Relaxed structures from a DFT study of a free-standing (010) film of 4 cation layers cut from polar orthorhombic (Pca21) Hf0.5Zr0.5O2; polar axis c, Hf and Zr in alternate planes, bare

They can include metastable forms, forms that only their symmetry keeps from distorting, and reference structures, such as a clean host or a free molecule. Many lattices were held, and may come from another functional. Learned potentials proposed many of the starting structures, and made any amorphous part.

A film (4 Hf, 16 O and 4 Zr atoms), relaxed in r2SCAN+rVV10:
24
Lattice="5.0614 0 0 -0.0189 5.2481 0 0 0 23.2" pbc="T T F"
O 4.537 0.722 7.006
O 1.996 1.726 6.993
Zr 3.659 2.211 7.942
Hf 1.127 0.276 8.036
O 4.966 3.785 8.807
O 2.416 3.99 8.803
O 2.489 1.245 9.418
O 5.033 1.287 9.418
Hf 1.206 2.812 10.242
Zr 3.722 4.956 10.249
O 3.098 3.21 11.175
O 0.582 4.534 11.192
O 3.108 0.586 12.025
O 0.592 1.91 12.007
Hf 1.216 0.188 12.958
Zr 3.731 2.332 12.95
O 2.48 3.869 13.781
O 5.024 3.911 13.782
O 4.976 1.16 14.393
O 2.426 1.366 14.396
Hf 1.118 2.9 15.163
Zr 3.651 4.835 15.258
O 4.529 3.346 16.194
O 1.988 4.349 16.207

A film (4 Hf, 16 O and 4 Zr atoms), relaxed in r2SCAN+rVV10:
24
Lattice="5.0614 0 0 -0.0189 5.2481 0 0 0 23.2" pbc="T T F"
O 4.532 0.78 6.994
O 1.992 1.788 6.98
Zr 3.656 2.271 7.929
Hf 1.124 0.336 8.023
O 4.964 3.843 8.793
O 2.414 4.05 8.791
O 2.486 1.306 9.404
O 5.029 1.346 9.405
Hf 1.202 2.873 10.227
Zr 3.717 5.015 10.236
O 3.093 3.269 11.164
O 0.577 4.593 11.182
O 3.094 0.64 12.005
O 0.578 1.974 11.99
Hf 1.2 0.251 12.948
Zr 3.722 2.389 12.939
O 2.383 3.929 13.76
O 4.927 3.974 13.769
O 2.478 1.315 14.387
O 5.028 1.339 14.399
Hf 1.23 2.956 15.156
Zr 3.756 4.905 15.253
O 2.835 3.449 16.209
O 0.313 4.372 16.22
